Relaxed point defects in MgSiO3 (R-3)

Each is one defect in a periodic cell, named by the atoms that it adds and removes. Nearby atoms may have rearranged, and its site needn't be the most stable one. Unless it was free, the lattice is the bulk crystal's, which may come from another functional.

F in place of one O atom (FMg16O47Si16, charge -3), loosely relaxed in r2SCAN:
80
Lattice="-4.7307 -8.1939 0 -9.4615 0 0 -4.7307 -2.7313 -9.0413" pbc="T T T"
Mg -9.493 -8.078 -8.777
Mg -14.194 -8.205 -8.664
Mg -11.814 -4.073 -8.704
Mg -7.033 -4.052 -8.642
O -8.817 -9.772 -8.524
O -10.613 -2.68 -8.155
O -15.967 -8.155 -7.858
O -13.214 -9.657 -7.769
O -11.206 -8.196 -7.766
O -8.617 -6.656 -7.759
O -13.348 -6.611 -7.823
O -10.882 -5.611 -7.804
O -6.17 -5.579 -7.761
O -13.583 -4.166 -7.81
O -8.757 -4.222 -7.743
O -6.307 -2.488 -7.73
Si -4.488 -2.489 -7.231
Si -9.432 -2.737 -7.005
Si -7.072 -6.864 -6.92
Si -11.855 -6.816 -6.931
Si -9.444 -5.474 -6.655
Si -11.826 -9.559 -6.579
Si -14.216 -5.407 -6.625
Si -16.615 -9.661 -6.466
O -14.97 -9.774 -5.818
O -12.536 -8.057 -5.845
O -15.124 -6.752 -5.816
O -10.399 -6.667 -5.775
O -7.951 -5.684 -5.752
O -12.651 -5.631 -5.818
O -10.09 -4.071 -5.817
O -8.08 -2.634 -5.8
O -7.696 -8.139 -5.739
O -5.349 -4.279 -5.583
O -10.703 -9.546 -5.389
Mg -14.214 -8.214 -4.895
Mg -9.473 -8.193 -4.867
Mg -7.111 -4.098 -4.895
F -12.384 -2.466 -4.921
Mg -11.787 -4.223 -4.804
Mg -4.812 -2.72 -4.44
Mg -11.828 -6.884 -4.215
Mg -7.077 -6.821 -4.179
Mg -9.458 -2.732 -4.222
O -6.172 -8.386 -3.294
O -13.595 -6.861 -3.329
O -8.837 -6.871 -3.254
O -10.973 -5.296 -3.259
O -6.273 -5.246 -3.268
O -8.555 -4.246 -3.26
O -3.791 -4.21 -3.263
O -6.519 -2.789 -3.265
O -8.609 -1.169 -3.304
O -10.895 -8.273 -3.203
O -3.895 -1.172 -3.21
O -11.097 -2.799 -3.083
Si -9.45 -5.475 -2.368
Si -4.731 -5.443 -2.438
Si -7.08 -1.358 -2.414
Si -2.361 -1.373 -2.351
Si -14.183 -8.172 -2.163
Si -7.092 -4.079 -2.157
Si -9.459 -8.202 -2.127
Si -11.814 -4.094 -2.108
O -5.434 -6.749 -1.454
O -12.645 -8.393 -1.341
O -10.027 -6.766 -1.274
O -12.748 -5.316 -1.305
O -7.999 -5.306 -1.262
O -5.565 -4.25 -1.278
O -7.706 -2.682 -1.279
O -5.646 -1.271 -1.316
O -7.933 -8.379 -1.233
O -10.294 -4.317 -1.235
O -2.944 -2.682 -1.209
O -10.37 -1.168 -1.229
Mg -7.062 -6.817 -0.294
Mg -9.456 -2.734 -0.334
Mg -4.712 -2.677 -0.331
Mg -11.794 -6.831 -0.247

F in place of one O atom (FMg16O47Si16, charge -2, atomic moments summing to 0.7 μB), loosely relaxed in r2SCAN:
80
Lattice="-4.7307 -8.1939 0 -9.4615 0 0 -4.7307 -2.7313 -9.0413" pbc="T T T"
Mg -9.505 -8.068 -8.782
Mg -14.21 -8.211 -8.652
Mg -11.808 -4.096 -8.732
Mg -7.047 -4.065 -8.645
O -8.809 -9.757 -8.512
O -10.815 -2.604 -7.951
O -13.231 -9.687 -7.779
O -16.004 -8.234 -7.781
O -11.219 -8.207 -7.782
O -13.351 -6.638 -7.798
O -8.615 -6.639 -7.763
O -10.886 -5.609 -7.801
O -6.174 -5.606 -7.769
O -13.579 -4.191 -7.85
O -8.814 -4.175 -7.766
O -6.272 -2.506 -7.741
Si -4.468 -2.533 -7.273
Si -9.443 -2.725 -6.96
Si -11.845 -6.825 -6.923
Si -7.089 -6.836 -6.889
Si -9.456 -5.462 -6.657
Si -16.58 -9.564 -6.558
Si -11.784 -9.563 -6.607
Si -14.208 -5.417 -6.628
O -15.003 -9.759 -5.822
O -12.473 -8.103 -5.814
O -15.117 -6.736 -5.806
O -10.391 -6.661 -5.773
O -12.65 -5.648 -5.813
O -7.95 -5.648 -5.768
O -10.075 -4.054 -5.801
O -8.048 -2.597 -5.784
O -7.688 -8.095 -5.716
O -10.473 -9.59 -5.579
O -5.326 -4.232 -5.625
F -12.42 -2.499 -4.962
Mg -14.198 -8.21 -4.896
Mg -7.09 -4.09 -4.898
Mg -9.454 -8.162 -4.835
Mg -11.786 -4.226 -4.797
Mg -4.781 -2.74 -4.354
Mg -11.825 -6.875 -4.199
Mg -7.07 -6.818 -4.161
Mg -9.462 -2.735 -4.202
O -6.175 -8.389 -3.292
O -13.598 -6.862 -3.33
O -6.27 -5.234 -3.281
O -8.555 -4.245 -3.254
O -3.791 -4.221 -3.257
O -6.516 -2.77 -3.275
O -8.615 -1.171 -3.31
O -10.887 -8.307 -3.237
O -8.84 -6.875 -3.241
O -10.972 -5.302 -3.244
O -3.895 -1.183 -3.196
O -11.106 -2.807 -3.088
Si -9.45 -5.476 -2.358
Si -4.737 -5.447 -2.44
Si -7.094 -1.355 -2.419
Si -2.357 -1.379 -2.348
Si -14.198 -8.175 -2.172
Si -7.099 -4.082 -2.16
Si -9.452 -8.211 -2.121
Si -11.819 -4.094 -2.105
O -5.437 -6.747 -1.451
O -12.653 -8.388 -1.353
O -10.033 -6.788 -1.257
O -12.759 -5.31 -1.297
O -8.007 -5.309 -1.261
O -5.573 -4.246 -1.286
O -7.703 -2.68 -1.288
O -5.66 -1.24 -1.275
O -7.933 -8.383 -1.229
O -10.307 -4.335 -1.212
O -2.945 -2.685 -1.206
O -10.371 -1.174 -1.233
Mg -11.83 -6.826 -0.344
Mg -7.072 -6.821 -0.312
Mg -9.459 -2.745 -0.346
Mg -4.713 -2.686 -0.344

F in place of one O atom (FMg16O47Si16, charge -2, atomic moments summing to 0.7 μB), relaxed in HSE06:
80
Lattice="-4.7307 -8.1939 0 -9.4615 0 0 -4.7307 -2.7313 -9.0413" pbc="T T T"
Mg -9.505 -8.069 -8.77
Mg -11.801 -4.099 -8.723
Mg -14.208 -8.209 -8.644
Mg -7.048 -4.063 -8.636
O -8.807 -9.764 -8.504
O -10.812 -2.605 -7.949
O -13.231 -9.688 -7.774
O -16.003 -8.233 -7.772
O -11.225 -8.207 -7.777
O -13.351 -6.628 -7.796
O -8.612 -6.638 -7.756
O -10.881 -5.613 -7.797
O -6.17 -5.605 -7.766
O -13.582 -4.181 -7.847
O -8.813 -4.178 -7.761
O -6.272 -2.501 -7.738
Si -4.475 -2.531 -7.265
Si -9.444 -2.729 -6.961
Si -11.846 -6.824 -6.921
Si -7.087 -6.831 -6.885
Si -9.455 -5.463 -6.66
Si -16.572 -9.552 -6.566
Si -11.787 -9.559 -6.607
Si -14.209 -5.417 -6.628
O -15.007 -9.755 -5.828
O -12.476 -8.098 -5.821
O -15.119 -6.737 -5.811
O -10.395 -6.659 -5.777
O -7.949 -5.652 -5.772
O -12.65 -5.648 -5.819
O -10.069 -4.053 -5.805
O -8.054 -2.597 -5.79
O -7.683 -8.096 -5.719
O -10.487 -9.589 -5.572
O -5.325 -4.236 -5.627
F -12.428 -2.51 -4.986
Mg -14.196 -8.208 -4.902
Mg -7.09 -4.09 -4.908
Mg -9.457 -8.164 -4.844
Mg -11.783 -4.231 -4.805
Mg -4.784 -2.743 -4.361
Mg -11.826 -6.878 -4.192
Mg -7.07 -6.818 -4.152
Mg -9.463 -2.735 -4.196
O -6.171 -8.391 -3.289
O -13.6 -6.866 -3.325
O -6.267 -5.232 -3.276
O -8.552 -4.246 -3.25
O -3.789 -4.225 -3.254
O -6.518 -2.774 -3.271
O -8.615 -1.168 -3.307
O -10.886 -8.31 -3.23
O -8.846 -6.875 -3.24
O -10.971 -5.298 -3.242
O -3.894 -1.18 -3.194
O -11.113 -2.805 -3.089
Si -9.449 -5.475 -2.354
Si -4.734 -5.447 -2.436
Si -7.094 -1.359 -2.415
Si -2.358 -1.378 -2.346
Si -14.198 -8.177 -2.176
Si -7.097 -4.084 -2.163
Si -9.45 -8.209 -2.125
Si -11.82 -4.094 -2.11
O -5.432 -6.749 -1.455
O -12.655 -8.393 -1.354
O -10.032 -6.785 -1.26
O -12.76 -5.307 -1.297
O -8.009 -5.308 -1.264
O -5.573 -4.253 -1.285
O -7.698 -2.681 -1.289
O -5.661 -1.237 -1.279
O -7.933 -8.386 -1.232
O -10.309 -4.336 -1.216
O -2.942 -2.683 -1.211
O -10.375 -1.174 -1.237
Mg -9.456 -2.743 -0.354
Mg -4.711 -2.684 -0.353
Mg -11.831 -6.826 -0.348
Mg -7.071 -6.822 -0.318

F in place of one O atom (FMg16O47Si16, charge -3), loosely relaxed in HSE06:
80
Lattice="-4.7307 -8.1939 0 -9.4615 0 0 -4.7307 -2.7313 -9.0413" pbc="T T T"
Mg -9.492 -8.08 -8.766
Mg -14.194 -8.201 -8.655
Mg -11.812 -4.073 -8.693
Mg -7.033 -4.051 -8.635
O -8.819 -9.778 -8.5
O -10.615 -2.68 -8.145
O -15.963 -8.145 -7.859
O -13.215 -9.659 -7.764
O -11.212 -8.195 -7.763
O -8.616 -6.655 -7.752
O -13.346 -6.601 -7.819
O -10.877 -5.611 -7.8
O -6.167 -5.577 -7.758
O -13.589 -4.159 -7.806
O -8.755 -4.225 -7.736
O -6.311 -2.482 -7.729
Si -4.504 -2.492 -7.212
Si -9.431 -2.74 -7.003
Si -7.069 -6.863 -6.922
Si -11.855 -6.814 -6.93
Si -9.444 -5.476 -6.657
Si -11.83 -9.554 -6.585
Si -14.219 -5.409 -6.627
Si -16.605 -9.658 -6.47
O -12.536 -8.053 -5.852
O -14.973 -9.774 -5.82
O -15.127 -6.755 -5.821
O -10.403 -6.666 -5.778
O -7.951 -5.695 -5.756
O -12.654 -5.631 -5.825
O -10.085 -4.071 -5.823
O -8.082 -2.631 -5.806
O -7.69 -8.147 -5.742
O -5.352 -4.283 -5.587
O -10.703 -9.547 -5.4
Mg -14.212 -8.212 -4.901
Mg -9.475 -8.192 -4.875
Mg -7.114 -4.102 -4.905
F -12.379 -2.465 -4.942
Mg -11.784 -4.228 -4.81
Mg -4.814 -2.722 -4.453
Mg -11.829 -6.886 -4.208
Mg -7.077 -6.822 -4.172
Mg -9.456 -2.732 -4.214
O -6.168 -8.387 -3.29
O -13.597 -6.864 -3.325
O -8.843 -6.872 -3.252
O -10.971 -5.292 -3.257
O -6.269 -5.245 -3.263
O -8.55 -4.248 -3.258
O -3.787 -4.214 -3.263
O -6.521 -2.79 -3.263
O -8.608 -1.165 -3.301
O -10.893 -8.279 -3.201
O -3.893 -1.168 -3.209
O -11.101 -2.797 -3.083
Si -9.45 -5.473 -2.364
Si -4.727 -5.443 -2.435
Si -7.081 -1.359 -2.409
Si -2.362 -1.372 -2.348
Si -14.183 -8.173 -2.166
Si -7.09 -4.082 -2.16
Si -9.458 -8.201 -2.131
Si -11.816 -4.094 -2.113
O -5.426 -6.749 -1.453
O -12.647 -8.396 -1.34
O -10.027 -6.765 -1.276
O -12.75 -5.313 -1.306
O -8.001 -5.306 -1.266
O -5.564 -4.255 -1.279
O -7.698 -2.683 -1.281
O -5.648 -1.267 -1.319
O -7.935 -8.382 -1.237
O -10.295 -4.318 -1.241
O -2.942 -2.68 -1.215
O -10.374 -1.167 -1.233
Mg -7.063 -6.818 -0.301
Mg -9.453 -2.734 -0.343
Mg -4.71 -2.675 -0.338
Mg -11.799 -6.828 -0.237
